Relaxed structures: Pm-3m NiAl(110) on Pnnm CuSe2(001)

11 cells of NiAl(110) on 4 of CuSe2(001), with [1-14] along [210]; the film is strained by +0.6% and −2.9% in the plane and +1.2% along its normal. The learned potential PET-MAD placed the film on the substrate, for up to three pairs of terminations. DFT then relaxed up to 6 Å on each side of the interface, with the rest of the substrate held and the rest of the film rigid, and the same atoms of each slab alone.

The interface (66 Al, 28 Cu, 66 Ni and 56 Se atoms), relaxed in r2SCAN+rVV10:
216
Lattice="10.012 6.1953 0 -10.012 6.1953 0 0 0 38.4" pbc="T T F"
Se 0.847 2.285 7.282
Se -5.858 3.902 7.284
Se -0.852 3.902 7.284
Se 4.154 3.902 7.284
Se -4.159 8.481 7.282
Se 0.847 8.481 7.282
Se 5.853 8.481 7.282
Se -0.852 10.097 7.284
Cu -5.009 6.189 7.762
Cu -0.003 6.189 7.762
Cu 5.003 6.189 7.762
Cu -0.003 12.384 7.762
Cu -2.504 3.098 9.059
Cu 2.502 3.098 9.059
Cu -2.504 9.293 9.059
Cu 2.502 9.293 9.059
Se -8.389 5.413 9.274
Se -3.383 5.413 9.274
Se 1.623 5.413 9.274
Se 6.629 5.413 9.274
Se -6.633 6.971 9.273
Se -1.627 6.971 9.273
Se 3.379 6.971 9.273
Se 8.385 6.971 9.273
Se 0.928 2.388 11.049
Se -5.934 3.802 11.048
Se -0.928 3.802 11.048
Se 4.078 3.803 11.048
Se -4.077 8.583 11.049
Se 0.929 8.583 11.049
Se 5.934 8.583 11.049
Se -0.928 9.998 11.048
Cu -5.008 6.194 11.058
Cu -0.002 6.194 11.058
Cu 5.004 6.194 11.058
Cu 10.01 6.194 11.058
Cu -2.503 3.098 12.919
Cu 2.503 3.098 12.919
Se -8.44 5.489 12.919
Se -3.434 5.489 12.919
Se 1.572 5.489 12.919
Se 6.578 5.489 12.919
Se -6.578 6.902 12.919
Se -1.572 6.902 12.919
Se 3.434 6.902 12.919
Se 8.44 6.902 12.919
Cu -2.503 9.293 12.919
Cu 2.503 9.293 12.919
Se -0.842 3.84 14.722
Se -4.152 8.544 14.73
Se 5.852 8.552 14.718
Se -0.851 10.04 14.727
Se 0.979 2.359 14.801
Se -5.98 3.837 14.797
Se 4.034 3.812 14.756
Cu 4.976 6.143 14.821
Cu -9.943 6.205 14.834
Cu -5.069 6.185 14.837
Cu 0.037 6.243 14.823
Se 0.972 8.573 14.753
Cu -2.505 3.103 16.256
Cu -2.499 9.293 16.343
Se 6.627 5.334 16.455
Se -3.371 5.471 16.54
Se 8.38 6.921 16.53
Se -1.618 7.054 16.451
Cu 2.488 3.101 16.61
Cu 2.519 9.284 16.596
Se 1.534 5.502 16.708
Se 3.493 6.891 16.707
Se -8.427 5.452 16.774
Se -6.587 6.932 16.785
Cu -0.01 0.111 18.462
Cu -5.027 6.079 18.49
Se 0.154 2.45 18.767
Se -5.086 3.725 18.774
Se 3.383 3.632 18.868
Se -3.716 8.112 18.931
Se 1.679 8.775 18.874
Se -1.256 10.455 18.925
Cu 1.167 6.225 18.984
Cu 3.908 6.161 18.976
Se -1.432 5.373 19.176
Se 6.513 7.021 19.183
Al 3.44 8.449 20.644
Al 1.649 3.94 20.665
Al 7.111 5.07 20.689
Al -7.462 6.192 20.75
Al -2.028 7.319 20.682
Al -3.821 2.83 20.762
Al -1.096 3.361 20.756
Al -0.191 11.768 20.846
Ni 0.72 1.582 20.87
Al 4.392 4.545 20.92
Ni -5.637 4.605 20.876
Al -4.726 6.802 20.861
Al 0.696 7.839 20.922
Ni 3.469 2.265 20.968
Ni 7.988 7.327 21.048
Ni 1.622 10.121 20.974
Ni -2.884 5.057 21.058
Ni -0.065 5.587 21.06
Ni 2.544 6.195 21.116
Ni 5.142 6.797 21.057
Ni -3.836 9.088 21.081
Ni -1.091 9.49 21.08
Ni -2.458 3.094 22.848
Ni 0.296 3.656 22.829
Ni -8.822 5.899 22.827
Ni -6.111 6.485 22.833
Ni 4.794 8.729 22.825
Al -0.618 1.409 22.939
Al 2.074 1.956 22.901
Ni 2.974 4.201 22.89
Al -4.301 4.779 22.943
Ni 5.776 4.774 22.879
Ni 8.442 5.366 22.855
Ni -3.348 7.02 22.86
Ni -0.687 7.612 22.878
Ni 2.117 8.186 22.888
Al 3.018 10.429 22.904
Al -1.531 5.339 22.991
Al 1.179 5.926 23.036
Al 3.91 6.459 23.037
Al 6.624 7.046 22.982
Al -5.205 8.722 22.983
Al -2.461 9.291 23.011
Al 0.282 9.859 22.982
Al -3.829 2.808 24.945
Al -1.091 3.38 24.946
Al -7.467 6.192 24.938
Ni 0.721 1.704 24.972
Ni 3.439 2.255 24.975
Al 1.626 3.937 24.961
Ni -5.641 4.485 24.974
Al 4.369 4.494 24.966
Ni -2.925 5.055 24.973
Al 7.108 5.07 24.974
Ni -0.196 5.642 25.015
Ni 2.545 6.192 25.013
Ni 5.289 6.742 25.013
Al -4.742 6.75 24.952
Al -2.016 7.315 24.976
Ni 8.016 7.33 24.969
Al 0.722 7.89 24.965
Al 3.466 8.447 24.96
Ni -3.833 9.01 24.997
Ni -1.087 9.57 24.997
Ni 1.651 10.13 24.976
Al -0.178 11.83 24.95
Al -0.64 1.405 27.015
Al 2.09 1.968 27.015
Ni -2.46 3.095 27.024
Ni 0.271 3.658 27.024
Ni 3.001 4.221 27.024
Al -4.281 4.784 27.015
Ni 5.732 4.784 27.024
Al -1.55 5.347 27.015
Ni 8.462 5.348 27.024
Ni -8.831 5.911 27.024
Al 1.18 5.911 27.015
Ni -6.101 6.474 27.024
Al 3.911 6.474 27.015
Ni -3.37 7.037 27.024
Al 6.641 7.037 27.015
Ni -0.639 7.6 27.024
Ni 2.091 8.163 27.024
Al -5.191 8.727 27.015
Ni 4.822 8.727 27.024
Al -2.461 9.29 27.015
Al 0.27 9.853 27.015
Al 3.001 10.416 27.015
Ni 0.725 1.686 29.016
Ni 3.455 2.249 29.016
Ni -5.646 4.502 29.016
Ni -2.916 5.065 29.016
Ni -0.185 5.628 29.016
Ni 2.545 6.191 29.016
Ni 5.276 6.755 29.016
Ni 8.007 7.318 29.016
Ni -3.826 9.007 29.016
Ni -1.095 9.571 29.016
Ni 1.635 10.134 29.016
Al -3.826 2.812 29.067
Al -1.095 3.376 29.067
Al 1.635 3.939 29.067
Al 4.366 4.502 29.067
Al 7.096 5.065 29.067
Al -7.467 6.192 29.067
Al -4.736 6.755 29.067
Al -2.006 7.318 29.067
Al 0.725 7.881 29.067
Al 3.456 8.445 29.067
Al -0.185 11.824 29.067
Ni -2.46 3.096 31.016
Ni 0.271 3.66 31.016
Ni 3.001 4.223 31.016
Ni 5.732 4.786 31.016
Ni 8.462 5.349 31.016
Ni -8.831 5.912 31.016
Ni -6.101 6.476 31.016
Ni -3.37 7.039 31.016
Ni -0.64 7.602 31.016
Ni 2.091 8.165 31.016
Ni 4.822 8.729 31.016
Al -0.639 1.408 31.16
Al 2.091 1.971 31.16
Al -4.28 4.787 31.16
Al -1.55 5.35 31.16
Al 1.181 5.914 31.16
Al 3.911 6.477 31.16
Al 6.642 7.04 31.16
Al -5.19 8.73 31.16
Al -2.46 9.293 31.16
Al 0.271 9.856 31.16
Al 3.001 10.419 31.16

The strained slab of Pm-3m NiAl(110) alone (66 Al and 66 Ni atoms), relaxed in r2SCAN+rVV10:
132
Lattice="10.012 6.1953 0 -10.012 6.1953 0 0 0 24" pbc="T T F"
Al -3.825 2.816 6.793
Al -1.094 3.379 6.793
Al 1.636 3.942 6.793
Al 4.367 4.505 6.793
Al 7.097 5.068 6.793
Al -7.465 6.195 6.793
Al -4.735 6.758 6.793
Al -2.004 7.321 6.793
Al 0.726 7.885 6.793
Al 3.457 8.448 6.793
Al -0.184 11.827 6.793
Ni 0.726 1.689 6.998
Ni 3.457 2.252 6.998
Ni -5.645 4.505 6.998
Ni -2.915 5.069 6.998
Ni -0.184 5.632 6.998
Ni 2.546 6.195 6.998
Ni 5.277 6.758 6.998
Ni 8.008 7.321 6.998
Ni -3.825 9.011 6.998
Ni -1.094 9.574 6.998
Ni 1.636 10.137 6.998
Al -0.639 1.407 8.934
Al 2.091 1.971 8.934
Ni -2.459 3.097 8.935
Ni 0.271 3.66 8.935
Ni 3.002 4.224 8.935
Al -4.28 4.787 8.934
Ni 5.732 4.787 8.935
Al -1.549 5.35 8.934
Ni 8.463 5.35 8.935
Ni -8.831 5.913 8.935
Al 1.181 5.913 8.934
Ni -6.1 6.476 8.935
Al 3.912 6.476 8.934
Ni -3.37 7.04 8.935
Al 6.642 7.04 8.934
Ni -0.639 7.603 8.935
Ni 2.091 8.166 8.935
Al -5.19 8.729 8.934
Ni 4.822 8.729 8.935
Al -2.459 9.292 8.934
Al 0.271 9.856 8.934
Al 3.002 10.419 8.934
Ni 0.726 1.689 10.966
Ni 3.457 2.252 10.966
Al -3.825 2.816 10.976
Al -1.094 3.379 10.976
Al 1.636 3.942 10.976
Ni -5.645 4.505 10.966
Al 4.367 4.505 10.976
Ni -2.915 5.069 10.966
Al 7.098 5.068 10.976
Ni -0.184 5.632 10.966
Al -7.465 6.195 10.976
Ni 2.546 6.195 10.966
Al -4.735 6.758 10.976
Ni 5.277 6.758 10.966
Al -2.004 7.321 10.976
Ni 8.008 7.321 10.966
Al 0.726 7.884 10.976
Al 3.457 8.448 10.976
Ni -3.825 9.011 10.966
Ni -1.094 9.574 10.966
Ni 1.636 10.137 10.966
Al -0.184 11.827 10.976
Al -0.639 1.408 13.013
Al 2.091 1.971 13.013
Ni -2.459 3.097 13.023
Ni 0.271 3.66 13.023
Ni 3.002 4.224 13.023
Al -4.28 4.787 13.013
Ni 5.732 4.787 13.023
Al -1.55 5.35 13.013
Ni 8.463 5.35 13.023
Ni -8.83 5.913 13.023
Al 1.181 5.913 13.013
Ni -6.1 6.477 13.023
Al 3.911 6.477 13.013
Ni -3.369 7.04 13.023
Al 6.642 7.04 13.013
Ni -0.639 7.603 13.023
Ni 2.092 8.166 13.023
Al -5.19 8.729 13.013
Ni 4.822 8.729 13.023
Al -2.46 9.293 13.013
Al 0.271 9.856 13.013
Al 3.001 10.419 13.013
Ni 0.726 1.688 15.014
Ni 3.456 2.252 15.014
Ni -5.646 4.504 15.014
Ni -2.915 5.068 15.014
Ni -0.185 5.631 15.014
Ni 2.546 6.194 15.014
Ni 5.277 6.757 15.014
Ni 8.007 7.321 15.014
Ni -3.825 9.01 15.014
Ni -1.095 9.573 15.014
Ni 1.636 10.137 15.014
Al -3.825 2.815 15.066
Al -1.095 3.378 15.066
Al 1.636 3.942 15.066
Al 4.366 4.505 15.066
Al 7.097 5.068 15.066
Al -7.466 6.194 15.066
Al -4.735 6.758 15.066
Al -2.005 7.321 15.066
Al 0.726 7.884 15.066
Al 3.456 8.447 15.066
Al -0.184 11.826 15.066
Ni -2.459 3.099 17.014
Ni 0.271 3.662 17.014
Ni 3.002 4.226 17.014
Ni 5.732 4.789 17.014
Ni 8.463 5.352 17.014
Ni -8.831 5.915 17.014
Ni -6.1 6.478 17.014
Ni -3.369 7.042 17.014
Ni -0.639 7.605 17.014
Ni 2.092 8.168 17.014
Ni 4.822 8.731 17.014
Al -0.639 1.411 17.158
Al 2.092 1.974 17.158
Al -4.279 4.79 17.158
Al -1.549 5.353 17.158
Al 1.182 5.916 17.158
Al 3.912 6.479 17.158
Al 6.643 7.043 17.158
Al -5.19 8.732 17.158
Al -2.459 9.296 17.158
Al 0.271 9.859 17.158
Al 3.002 10.422 17.158
